Relaxed structures: Ba2SnBi2

Films of Ba2SnBi2 were cut with (001) or (010) faces. Each has the bulk's composition, and bare surfaces. Indices refer to the conventional cell of the ordered crystal (Immm). The in-plane lattice was held at the bulk's, and all atoms relaxed.

The (010) surface of Ba2SnBi2 (Immm), 11.1 Å film, relaxed in r2SCAN:
15
Lattice="10.3903 0 0 0 4.8897 0 0 0 23.5245" pbc="T T F"
Bi 0 0 6.503
Ba 2.266 2.445 7.757
Ba 8.124 2.445 7.757
Sn 5.195 0 8.284
Bi 0 0 9.54
Bi 5.195 2.445 10.066
Ba 2.903 0 11.762
Ba 7.488 0 11.762
Sn 0 2.445 11.762
Bi 5.195 2.445 13.458
Bi 0 0 13.985
Sn 5.195 0 15.241
Ba 2.266 2.445 15.767
Ba 8.124 2.445 15.767
Bi 0 0 17.021

The (010) surface of Ba2SnBi2 (Immm), 11.1 Å film, relaxed in PBEsol:
15
Lattice="10.2276 0 0 0 4.8553 0 0 0 23.5245" pbc="T T F"
Bi 0 0 6.585
Ba 2.221 2.428 7.88
Ba 8.007 2.428 7.88
Sn 5.114 0 8.404
Bi 0 0 9.593
Bi 5.114 2.428 10.142
Ba 2.865 0 11.762
Ba 7.362 0 11.762
Sn 0 2.428 11.762
Bi 5.114 2.428 13.383
Bi 0 0 13.932
Sn 5.114 0 15.121
Ba 2.221 2.428 15.645
Ba 8.007 2.428 15.645
Bi 0 0 16.94
